Relaxed structures: amorphous SiO2/HfO2 with an oxide layer of 50% P and 50% Sr

Each slab has the added oxide between SiO2 below and HfO2 above. Learned potentials melted, quenched and relaxed it. DFT then relaxed only its middle, for up to 12 steps.

A slab (Hf24O110P4Si24Sr4), relaxed in r2SCAN:
166
Lattice="10.5 0 0 0 10.5 0 0 0 30" pbc="T T F"
O 6.674 5.241 5.399
O 9.338 4.465 5.539
O 5.724 2.921 5.643
O 8.583 6.984 5.628
O 5.652 0.36 5.772
O 0.932 2.723 5.915
O 3.814 4.537 5.854
O 0.122 8.522 5.87
O 7.84 9.416 5.867
Si 8.158 5.497 6.028
O 5.369 8.294 6.019
O 1.144 0.239 6.113
Si 5.435 4.437 6.097
O 3.397 1.702 6.206
O 3.029 6.829 6.235
Si 9.041 8.372 6.284
Si 5.002 1.686 6.389
Si 6.322 9.556 6.433
Si 0.051 3.935 6.493
Si 1.845 1.586 6.616
O 1.177 5.092 6.715
Si 1.333 9.261 6.717
Si 2.759 5.348 6.816
O 2.973 9.179 6.76
Si 4.019 7.942 6.851
O 5.596 4.886 7.66
O 8.157 5.403 7.656
O 5.412 1.902 7.934
O 9.838 3.473 7.888
O 8.956 8.503 7.906
O 6.14 9.698 8.05
O 1.737 1.59 8.235
O 4.577 7.365 8.287
O 0.969 8.95 8.274
O 3.217 5.222 8.399
Si 8.679 4.283 8.706
Si 4.744 5.787 8.713
Si 9.995 9.21 8.919
O 9.903 0.354 8.968
Si 6.273 2.258 9.249
O 7.448 3.324 9.164
Si 0.673 1.276 9.448
Si 6.164 9.981 9.604
O 6.932 0.89 9.83
O 9.424 4.788 10.053
O 5.165 2.863 10.236
O 0.052 2.465 10.33
O 5.044 5.728 10.304
O 9.925 8.47 10.324
O 6.861 8.74 10.347
O 4.708 10.214 10.334
O 1.573 0.345 10.461
Si 9.899 3.704 11.223
Si 4.767 2.919 11.771
O 3.169 3.142 11.824
Si 9.911 8.339 11.917
Si 6.875 8.368 11.927
Si 4.636 10.429 11.938
Si 1.577 0.104 12.042
Si 5.203 5.831 11.955
O 0.782 4.119 12.12
O 6.535 6.801 12.133
O 8.819 3.574 12.345
O 5.037 1.434 12.421
O 8.369 8.786 12.411
O 5.447 4.233 12.476
O 0.419 9.568 12.52
O 3.104 10.077 12.47
O 5.634 9.286 12.597
Si 1.825 3.035 12.68
O 10.293 7.04 12.673
O 1.296 1.509 12.785
O 4.078 6.362 12.957
Sr 9.583 5.232 14.03
O 2.248 3.359 14.249
Sr 3.909 8.448 14.479
O 7.95 7.105 14.741
O 7.497 10.421 14.657
Sr 9.488 9.107 14.768
Sr 4.102 4.988 15.131
O 5.548 6.92 15.515
O 0.217 7.055 15.63
O 5.153 10.151 15.633
P 1.559 2.939 15.674
O 0.262 3.669 15.737
O 1.412 1.405 15.757
P 6.982 7.227 15.883
O 1.759 9.033 15.923
P 6.632 10.219 15.855
O 2.664 6.716 16.333
P 1.375 7.569 16.409
O 7.084 8.71 16.482
O 2.718 3.409 16.577
O 9.803 10.023 17.046
O 7.107 0.571 17.051
O 7.438 6.344 17.054
Hf 1.128 0.039 17.311
O 1.118 7.732 17.933
O 1.754 1.639 18.422
O 4.48 1.825 18.394
O 4.271 5.034 18.436
O 4.048 8.206 18.438
O 9.708 1.54 18.502
O 1.765 4.896 18.59
O 9.568 4.92 18.586
Hf 8.314 10.37 18.593
Hf 3.006 3.185 18.734
Hf 2.875 6.627 18.731
O 8.909 8.339 18.837
Hf 8.529 3.152 18.895
Hf 8.166 6.43 18.945
O 7.091 4.514 19.237
O 1.15 9.987 19.365
O 7.313 1.712 19.505
O 6.502 9.854 19.456
Hf 5.402 1.232 19.95
O 6.512 6.889 19.941
Hf 0.076 8.402 20.047
Hf 5.161 8.501 20.003
Hf 0.5 1.417 20.088
Hf 0.476 4.958 20.108
Hf 5.385 5.066 20.082
O 1.436 6.838 20.238
O 1.594 3.155 20.382
O 4.41 3.225 20.508
O 4.051 6.629 20.548
O 9.45 10.261 20.538
O 9.532 3.177 20.566
O 9.436 6.57 20.592
O 4.176 10.206 20.607
O 0.131 1.435 22.214
O 5.38 1.427 22.209
O 0.125 4.944 22.211
O 5.374 4.93 22.204
O 0.133 8.449 22.221
O 5.381 8.425 22.212
O 2.85 1.433 22.406
O 8.1 1.434 22.41
O 2.844 4.933 22.397
O 8.097 4.939 22.404
O 2.851 8.436 22.409
O 8.103 8.438 22.416
Hf 3.961 3.184 22.686
Hf 9.21 3.188 22.691
Hf 3.964 6.682 22.687
Hf 9.215 6.688 22.7
Hf 3.966 10.184 22.693
Hf 9.219 10.188 22.705
Hf 1.377 1.437 23.799
Hf 6.626 1.431 23.797
Hf 1.377 4.936 23.794
Hf 6.622 4.932 23.792
Hf 1.382 8.438 23.804
Hf 6.628 8.431 23.8
O 0.076 3.195 24.165
O 2.52 3.187 24.216
O 5.325 3.183 24.163
O 7.767 3.184 24.216
O 0.084 6.692 24.174
O 2.526 6.682 24.215
O 5.329 6.676 24.166
O 7.772 6.681 24.225
O 0.082 10.196 24.185
O 2.526 10.188 24.221
O 5.331 10.18 24.17
O 7.772 10.184 24.227

A slab (Hf24O110P4Si24Sr4), relaxed in r2SCAN:
166
Lattice="10.5 0 0 0 10.5 0 0 0 30" pbc="T T F"
O 9.456 5.36 5.402
O 6.75 5.894 5.424
O 4.896 7.964 5.398
O 4.37 0.25 5.699
O 0.571 7.324 5.699
O 1.628 4.806 5.785
O 2.514 9.02 5.8
O 4.18 5.397 5.856
Si 5.356 6.507 6.017
O 3.513 2.834 6.144
Si 0.357 5.767 6.138
Si 4.083 9.208 6.123
O 6.089 2.103 6.165
Si 8.049 5.33 6.229
O 0.042 10.028 6.153
Si 1.043 8.726 6.359
Si 4.574 1.642 6.517
Si 3.06 4.377 6.457
O 7.927 3.803 6.738
O 8.487 1.21 6.934
Si 7.349 2.369 7.146
Si 9.803 0.37 7.357
O 8.207 6.273 7.55
O 5.62 6.753 7.6
O 4.476 9.098 7.703
O 0.142 5.611 7.759
O 1.114 8.47 7.951
O 4.504 1.344 8.121
O 0.369 1.413 8.061
O 2.906 4.525 8.081
Si 4.758 7.742 8.537
O 9.441 9.755 8.485
O 6.78 2.412 8.682
Si 9.351 6.058 8.664
O 3.315 7.041 8.704
Si 0.017 8.71 9.109
Si 3.404 5.495 9.263
Si 5.437 1.775 9.37
Si 0.071 2.191 9.441
O 9.026 2.654 9.434
O 9.636 7.418 9.484
O 4.963 5.322 9.711
O 0.902 3.525 9.763
O 5.457 8.114 9.934
O 9.007 5.154 9.962
O 4.618 2.855 10.262
O 5.881 0.658 10.427
Si 8.463 3.712 10.526
O 0.787 9.024 10.501
O 0.299 1.145 10.639
O 2.659 5.106 10.627
O 6.918 3.963 10.732
Si 5.344 4.189 10.806
Si 1.467 4.137 11.179
O 3.381 9.027 11.256
Si 4.888 8.45 11.424
Si 1.846 9.086 11.795
Si 6.312 0.472 12.008
O 1.85 2.759 12.032
O 8.996 3.251 11.965
O 7.918 0.807 12.126
Si 0.93 1.412 12.095
O 0.631 5.106 12.09
Sr 9.714 6.952 12.075
O 5.981 9.373 12.174
O 4.999 4.547 12.329
O 4.743 7.106 12.282
O 1.791 0.096 12.492
O 1.355 7.966 12.804
Si 8.719 1.978 12.987
O 5.543 1.309 13.128
O 10.27 1.471 13.228
Si 5.205 5.89 13.229
O 6.834 6.093 13.467
O 9.19 5.686 14.12
Sr 1.821 5.893 14.151
O 7.903 2.34 14.292
O 4.312 5.781 14.524
P 7.916 6.297 14.618
O 8.14 7.812 14.849
Hf 6.141 1.641 15.09
O 1.456 3.516 15.074
Sr 2.029 1.099 15.206
O 4.333 0.779 15.767
O 6.77 0.058 15.942
O 7.311 5.845 15.957
O 0.012 0.372 16.162
P 1.514 3.99 16.522
O 2.04 5.415 16.592
O 6.011 2.903 16.741
Sr 4.864 5.402 16.787
Hf 7.787 7.821 16.95
O 5.955 8.269 17.145
O 2.555 3.056 17.243
O 0.134 3.812 17.218
Hf 5.208 10.141 17.152
O 3.323 8.849 17.256
O 9.123 9.209 17.471
P 10.034 10.452 17.512
O 9.167 1.078 18.223
O 8.071 6.639 18.492
O 0.736 10.187 18.454
O 6.522 0.423 18.637
P 3.065 8.123 18.576
O 4.285 1.327 18.695
Hf 6.139 2.54 18.687
O 4.049 6.884 18.686
O 1.654 7.539 18.796
Hf 9.704 3.05 18.861
O 0.976 2.197 19.236
O 7.739 3.71 19.219
O 4.768 3.981 19.208
Hf 2.877 2.777 19.261
O 3.483 9.17 19.668
O 10.083 4.706 19.869
O 2.429 4.588 20.051
Hf 8.155 5.714 20.174
Hf 0.576 0.483 20.347
Hf 0.999 6.147 20.292
Hf 4.7 0.148 20.436
Hf 7.826 0.132 20.379
Hf 4.312 5.697 20.354
O 9.556 9.736 20.501
O 6.214 6.272 20.678
O 2.784 1.399 20.822
O 6.18 1.703 20.784
O 9.525 1.793 20.767
O 6.27 9.494 20.805
O 9.691 6.931 20.851
O 2.779 6.908 20.966
O 0.94 0.467 22.471
O 4.45 0.467 22.472
O 7.94 0.465 22.475
O 0.94 5.717 22.471
O 4.447 5.718 22.473
O 7.94 5.714 22.474
O 0.939 2.99 22.663
O 4.442 2.992 22.665
O 7.939 2.99 22.671
O 0.941 8.242 22.663
O 4.444 8.242 22.666
O 7.942 8.241 22.669
Hf 2.691 1.878 22.954
Hf 6.19 1.875 22.96
Hf 9.689 1.875 22.957
Hf 2.692 7.128 22.955
Hf 6.193 7.125 22.959
Hf 9.691 7.126 22.956
Hf 0.941 4.462 24.053
Hf 4.442 4.461 24.055
Hf 7.94 4.461 24.058
Hf 0.943 9.711 24.053
Hf 4.445 9.711 24.055
Hf 7.943 9.71 24.058
O 2.693 0.504 24.423
O 6.192 0.501 24.433
O 9.691 0.503 24.43
O 2.69 5.754 24.424
O 6.191 5.752 24.432
O 9.69 5.753 24.429
O 2.689 3.314 24.479
O 6.188 3.311 24.485
O 9.692 3.313 24.482
O 2.692 8.564 24.48
O 6.193 8.56 24.484
O 9.694 8.563 24.481

A slab (Hf24O110P4Si24Sr4), relaxed in r2SCAN:
166
Lattice="10.5 0 0 0 10.5 0 0 0 30" pbc="T T F"
O 3.771 7.743 5.347
O 9.585 5.311 5.451
O 9.933 0.17 5.626
O 9.465 2.635 5.574
O 1.26 6.575 5.625
O 5.697 9.625 5.628
O 1.648 9.165 5.725
O 7.476 1.032 5.988
Si 2.315 7.725 6.044
O 9.752 8.157 6.004
O 6.062 6.858 6.119
Si 5.131 8.196 6.134
Si 10.224 6.617 6.189
Si 9.016 1.282 6.342
O 4.958 1.707 6.325
Si 0.182 9.459 6.341
Si 9.757 3.975 6.379
Si 6.038 0.501 6.451
O 5.662 4.224 6.693
O 0.708 3.971 7.096
Si 4.71 3.021 7.263
O 3.136 3.356 7.291
Si 5.891 5.716 7.293
O 8.655 4.036 7.568
O 2.402 7.455 7.654
O 4.741 8.423 7.705
O 9.818 6.382 7.761
O 0.458 9.829 7.917
O 6.136 0.165 8.011
O 9.345 1.273 7.962
Si 1.774 3.389 8.161
O 4.539 5.926 8.184
O 7.151 5.95 8.282
Si 8.667 5.42 8.402
Si 3.788 7.325 8.461
O 1.317 1.88 8.592
Si 0.189 0.711 8.751
O 5.104 2.772 8.807
O 1.905 4.394 9.442
Si 5.919 10.127 9.574
O 9.037 5.397 9.961
O 3.487 7.439 10.02
O 4.297 9.869 10.003
O 6.731 8.918 10.164
O 0.146 0.488 10.338
Si 5.138 2.246 10.301
O 6.15 1.019 10.444
O 3.607 1.886 10.785
Si 3.476 8.806 10.876
Si 1.868 4.658 11.045
O 1.941 9.238 11.131
O 5.587 3.506 11.206
Si 9.503 5.874 11.414
O 0.611 5.605 11.467
O 3.385 5.074 11.598
Si 0.961 10.422 11.608
O 1.537 3.251 11.765
O 9.337 7.458 11.814
Si 2.736 2.225 12.105
Si 4.619 4.21 12.282
O 8.266 5.155 12.274
Sr 6.628 7.849 12.28
O 4.124 8.337 12.316
O 1.882 0.915 12.544
O 10.277 9.929 12.573
O 5.776 5.138 13.037
Si 9.572 8.545 13.035
O 3.808 3.011 13.093
P 7.319 4.928 13.555
O 8.241 8.8 13.822
O 2.449 6.837 13.895
Si 3.579 8.084 13.874
O 0.29 8.053 14.027
O 7.55 3.567 14.098
O 0.288 5.565 14.301
O 7.595 6.082 14.473
O 5.018 7.424 14.485
O 3.019 9.384 14.498
P 1.046 6.795 14.601
Sr 1.098 10.247 15.468
Sr 9.3 4.289 15.788
O 1.124 7.218 16.072
P 5.104 7.47 16.104
O 1.138 3.8 16.274
Sr 8.188 8.153 16.343
O 3.625 7.245 16.374
O 5.792 8.743 16.453
O 5.843 6.312 16.858
O 1.919 1.493 16.979
O 9.572 10.103 16.953
P 1.077 2.746 17.311
O 9.324 6.056 17.322
O 10.079 2.36 17.588
O 2.216 9.568 17.62
Hf 2.22 7.649 17.749
Hf 9.238 0.565 18.55
O 1.677 3.121 18.705
O 7.406 9.909 18.75
Hf 2.634 0.615 18.831
O 4.309 2.028 18.921
O 7.665 1.979 18.935
O 1.566 5.928 18.866
O 4.019 7.463 18.898
O 0.391 8.094 18.925
Hf 5.849 6.27 18.985
O 7.721 7.186 19.028
O 4.408 10.061 18.973
Hf 9.784 6.303 19.118
Hf 5.984 0.719 19.398
O 0.633 0.663 19.487
O 6.661 4.625 19.656
O 4.111 5.093 19.653
O 9.66 4.403 20.009
Si 2.622 5.71 20.072
Hf 7.859 3.288 20.435
Hf 0.673 2.942 20.487
Hf 4.065 3.207 20.484
Hf 7.652 8.643 20.458
Hf 4.214 8.705 20.504
O 2.436 9.685 20.512
O 9.193 9.968 20.474
Hf 0.481 9.125 20.603
O 5.862 7.278 20.846
O 2.522 1.911 20.937
O 2.187 4.406 20.93
O 5.984 9.877 20.916
O 9.445 2.059 21.03
O 5.937 2.198 20.954
O 2.608 7.056 21.004
O 9.457 7.407 20.991
O 0.687 3.18 22.62
O 4.193 3.179 22.614
O 7.691 3.18 22.617
O 0.692 8.43 22.63
O 4.194 8.431 22.63
O 7.696 8.434 22.631
O 0.691 0.653 22.817
O 4.192 0.651 22.816
O 7.692 0.652 22.824
O 0.694 5.904 22.818
O 4.193 5.905 22.813
O 7.692 5.907 22.818
Hf 2.442 1.769 23.1
Hf 5.942 1.767 23.102
Hf 9.441 1.77 23.106
Hf 2.443 7.022 23.111
Hf 5.943 7.022 23.11
Hf 9.443 7.023 23.112
Hf 0.692 4.433 24.204
Hf 4.192 4.432 24.198
Hf 7.69 4.431 24.202
Hf 0.692 9.687 24.213
Hf 4.191 9.686 24.213
Hf 7.692 9.684 24.217
O 2.442 0.336 24.634
O 5.939 0.333 24.638
O 9.443 0.335 24.638
O 2.443 3.14 24.569
O 5.941 3.138 24.571
O 9.438 3.14 24.577
O 2.444 5.58 24.631
O 5.94 5.579 24.631
O 9.442 5.58 24.632
O 2.442 8.392 24.584
O 5.943 8.39 24.586
O 9.445 8.392 24.587

A slab (Hf24O110P4Si24Sr4), relaxed in r2SCAN:
166
Lattice="10.5 0 0 0 10.5 0 0 0 30" pbc="T T F"
O 0.125 0.099 5.392
O 0.422 7.996 5.449
O 2.744 9.601 5.599
O 8.546 9.056 5.695
O 8.246 1.367 5.816
Si 1.164 9.407 5.857
O 7.656 3.997 6
O 8.871 6.288 5.959
Si 9.131 0.048 6.098
Si 9.46 7.758 6.179
O 4.395 0.877 6.548
O 6.388 6.367 6.536
O 4.925 8.612 6.613
Si 7.702 5.45 6.735
Si 7.792 2.586 6.806
Si 3.871 9.848 6.783
O 3.899 6.18 7.256
Si 5.206 7.167 7.296
O 3.931 3.467 7.36
O 6.352 2.299 7.459
O 1.158 9.436 7.469
Si 4.771 2.083 7.592
O 9.299 10.493 7.728
O 9.624 7.905 7.815
O 8.867 2.793 8.017
Si 3.706 4.853 8.192
O 7.91 5.144 8.34
Si 10.282 9.322 8.275
O 3.472 9.816 8.371
O 2.251 5.004 8.89
O 5.641 7.363 8.861
O 4.45 1.598 9.105
Si 8.786 3.986 9.128
Si 3.643 0.31 9.604
O 4.922 4.865 9.597
O 10.221 4.264 9.773
O 10.4 9.447 9.875
Si 1.056 5.322 10.009
O 2.209 0.873 10.075
Si 4.698 6.965 10.12
O 3.223 7.372 10.135
O 7.543 3.553 10.18
O 0.477 6.751 10.165
Si 5.991 3.876 10.647
O 4.594 10.423 10.883
O 5.287 2.558 11.234
O 8.958 0.706 11.314
Si 9.981 10.041 11.335
O 1.871 4.971 11.41
Si 1.796 1.216 11.611
O 5.337 7.072 11.582
O 1.055 2.635 11.754
Si 4.756 1.184 11.942
O 6.287 4.756 11.963
Sr 1.669 7.601 12.037
O 0.95 10.409 12.046
O 7.85 6.949 12.151
O 3.197 1.294 12.446
Si 6.423 6.266 12.444
O 9.617 8.785 12.382
Sr 9.069 2.681 12.487
Si 1.578 3.964 12.677
Si 8.219 8.297 13
O 7.032 9.359 12.964
O 5.603 0.933 13.259
O 0.172 4.699 13.269
O 2.724 3.729 13.685
O 6.231 6.339 14.078
Si 6.21 10.174 14.144
O 0.395 1.981 14.187
O 7.756 2.629 14.401
O 8.467 5.346 14.444
O 2.306 7.315 14.485
O 8.186 7.797 14.598
Si 10.099 5.158 14.727
O 5.081 9.402 14.897
Sr 2.972 1.64 14.954
P 7.52 6.435 15.01
O 7.375 0.275 15.145
O 0.009 6.678 15.148
P 7.778 1.737 15.599
Si 0.069 2.395 15.681
P 1.422 7.21 15.725
O 10.239 4.016 15.807
O 9.216 1.595 16.197
O 4.549 5.233 16.333
Sr 4.298 7.589 16.298
O 7.159 6.315 16.426
O 1.389 8.558 16.439
O 4.208 2.695 16.573
O 1.297 2.095 16.665
O 6.881 2.167 16.718
O 1.834 6.07 16.657
P 4.379 4.035 17.186
O 5.581 3.987 18.243
O 3.205 4.206 18.286
O 5.637 7.569 18.427
O 0.345 0.342 18.502
O 2.852 0.374 18.507
O 5.63 0.374 18.546
O 2.962 7.517 18.542
O 8.094 0.383 18.605
O 0.594 3.946 18.613
O 8.081 4.014 18.613
O 0.395 7.403 18.58
O 8.124 7.52 18.629
Hf 1.478 2.021 18.723
Hf 6.889 2.1 18.788
Hf 1.558 5.752 18.785
Hf 6.967 5.808 18.778
Hf 1.523 9.148 18.784
Hf 6.821 9.225 19.002
Hf 4.196 0.455 20
Hf 9.536 3.937 20.044
Hf 9.489 0.407 20.068
Hf 4.264 3.978 20.127
O 5.42 5.689 20.147
Hf 9.518 7.432 20.098
Hf 4.253 7.476 20.051
O 0.093 2.14 20.244
O 5.374 2.276 20.18
O 0.108 5.684 20.324
O 0.13 9.173 20.324
O 2.84 2.293 20.372
O 5.363 9.197 20.398
O 8.089 2.184 20.49
O 2.846 5.664 20.462
O 8.072 5.748 20.5
O 2.822 9.2 20.478
O 8.088 9.209 20.574
O 3.969 0.456 22.17
O 9.222 0.458 22.182
O 3.97 3.963 22.175
O 9.221 3.96 22.183
O 3.969 7.456 22.172
O 9.222 7.455 22.182
O 1.443 0.456 22.368
O 6.694 0.457 22.372
O 1.44 3.96 22.362
O 6.695 3.958 22.372
O 1.439 7.454 22.368
O 6.693 7.458 22.374
Hf 2.559 2.209 22.65
Hf 7.812 2.207 22.662
Hf 2.56 5.707 22.655
Hf 7.812 5.709 22.666
Hf 2.557 9.205 22.652
Hf 7.81 9.208 22.664
Hf 5.22 0.456 23.756
Hf 10.477 0.456 23.763
Hf 5.223 3.958 23.76
Hf 10.478 3.957 23.764
Hf 5.219 7.457 23.76
Hf 10.475 7.455 23.766
O 3.927 2.208 24.124
O 9.181 2.207 24.137
O 3.925 5.716 24.133
O 9.179 5.713 24.142
O 3.926 9.209 24.125
O 9.182 9.209 24.135
O 1.124 2.21 24.179
O 6.368 2.207 24.184
O 1.124 5.702 24.186
O 6.367 5.706 24.188
O 1.125 9.204 24.185
O 6.368 9.208 24.188

A slab (Hf24O110P4Si24Sr4), relaxed in r2SCAN:
166
Lattice="10.5 0 0 0 10.5 0 0 0 30" pbc="T T F"
O 7.008 1.477 5.421
O 7.602 4.289 5.454
O 7.91 9.407 5.507
O 3.692 1.853 5.622
O 3.615 4.779 5.722
O 8.846 6.849 5.68
O 2.352 7.379 5.797
O 5.194 10.15 5.825
O 0.074 8.82 6.03
O 2.514 9.981 6.124
Si 6.789 10.482 6.066
Si 7.038 2.917 6.191
Si 9.007 8.393 6.233
Si 7.943 5.652 6.327
Si 3.836 0.393 6.375
Si 3.943 3.288 6.376
Si 2.973 6.073 6.545
Si 1.629 8.667 6.518
O 6.534 6.389 6.639
O 5.534 3.272 6.732
O 1.665 5.462 7.296
O 8.116 2.613 7.357
O 2.869 3.189 7.606
O 4.109 6.675 7.551
O 8.678 5.124 7.691
O 6.96 10.434 7.687
O 8.649 8.45 7.831
O 0.127 3.354 7.909
O 3.984 0.674 7.981
Si 5.672 6.67 7.97
Si 1.584 4.051 8.074
O 1.655 8.47 8.144
Si 9.042 3.619 8.205
Si 7.398 9.168 8.607
O 6.181 8.06 8.666
O 5.913 5.393 8.938
Si 3.827 1.63 9.311
O 4.633 3.048 9.335
O 2.22 1.666 9.479
O 8.568 3.437 9.725
O 1.7 4.318 9.664
Si 1.575 8.709 9.748
Si 5.248 4.385 10.036
O 0.736 10.095 10.026
O 7.938 9.58 10.056
O 0.674 7.507 10.349
O 3.068 8.79 10.479
Si 1.199 1.04 10.562
O 0.176 2.296 10.727
O 4.259 0.999 10.759
O 7.172 1.39 10.81
O 4.105 5.22 10.823
Si 0.888 3.754 10.935
Si 7.712 2.921 11.021
O 6.365 3.871 11.086
O 5.727 9.409 11.172
Si 7.088 10.328 11.223
O 10.428 5.012 11.352
Si 4.264 8.858 11.639
Si 0.505 6.595 11.676
O 1.924 0.85 11.99
Si 3.527 0.908 12.221
O 1.856 3.598 12.196
Si 3.597 5.991 12.164
O 2.04 6.386 12.169
O 4.464 7.365 12.253
O 8.533 3.177 12.36
O 9.861 6.961 12.699
O 7.786 10.09 12.693
O 3.879 9.941 12.809
O 3.863 2.225 13.109
Hf 9.264 4.838 13.347
Si 2.895 3.5 13.403
O 3.815 4.862 13.355
O 7.559 5.623 13.446
O 6.343 1.43 13.519
Sr 7.787 7.851 13.909
P 7.222 0.359 14.074
Sr 6.269 3.723 14.13
O 0.158 5.322 14.731
O 8.5 0.766 14.804
O 2.144 3.272 14.785
O 6.486 9.761 14.818
O 8.658 3.827 15.2
O 3.786 7.565 15.387
O 2.685 1.038 15.85
O 0.318 1.859 15.802
P 1.792 2.229 15.937
O 8.787 7.123 16.038
O 5.103 4.503 16.08
O 6.34 7.191 16.29
Sr 4.334 9.699 16.283
O 6.857 2.189 16.435
Hf 9.672 5.211 16.376
Hf 8.838 2.064 16.461
Hf 4.309 6.356 16.684
P 7.619 7.042 17.072
O 1.904 3.135 17.174
O 2.361 6.037 17.397
Hf 5.665 3.259 17.526
O 7.797 5.6 17.62
O 9.42 3.677 17.787
O 4.233 2.031 18.035
O 10.466 6.245 17.993
O 9.006 0.97 18.178
O 4.589 7.664 18.195
O 7.829 8.065 18.199
O 4.414 4.664 18.583
P 1.384 6.201 18.555
O 3.123 9.91 18.684
Sr 0.758 10.445 18.871
Hf 2.731 3.398 18.998
O 6.848 3.623 19.209
O 1.636 7.523 19.314
O 6.226 0.826 19.538
Hf 8.655 4.488 19.54
O 1.487 4.966 19.476
O 2.134 1.706 19.677
Hf 4.143 0.865 19.775
Hf 3.583 8.116 19.765
Hf 8.082 1.003 19.983
O 6.97 6.086 20.14
Hf 8.158 7.695 20.207
Hf 5.435 4.773 20.291
O 9.004 9.69 20.437
O 9.098 2.768 20.495
O 9.447 6.279 20.493
O 4.319 2.93 20.559
O 4.251 6.34 20.644
O 4.497 9.607 20.715
O 2.805 1.011 22.258
O 8.055 0.994 22.257
O 2.806 4.505 22.251
O 8.055 4.495 22.252
O 2.805 8.013 22.254
O 8.055 7.997 22.255
O 5.334 4.502 22.447
O 5.334 8.005 22.449
O 0.085 1.004 22.453
O 5.335 1.002 22.45
O 0.084 4.502 22.453
O 0.082 8.007 22.454
Hf 4.219 2.753 22.736
Hf 9.47 2.751 22.738
Hf 4.223 6.254 22.732
Hf 9.472 6.251 22.738
Hf 4.218 9.754 22.739
Hf 9.468 9.754 22.741
Hf 1.555 1.007 23.844
Hf 6.804 0.997 23.841
Hf 1.56 4.504 23.839
Hf 6.807 4.497 23.837
Hf 1.557 8.007 23.841
Hf 6.806 7.997 23.84
O 8.099 2.746 24.209
O 2.853 2.76 24.213
O 8.104 6.241 24.21
O 2.856 6.257 24.205
O 8.099 9.742 24.215
O 2.85 9.758 24.214
O 0.409 2.756 24.269
O 5.658 2.75 24.264
O 0.415 6.256 24.264
O 5.662 6.251 24.261
O 0.408 9.759 24.27
O 5.657 9.75 24.267
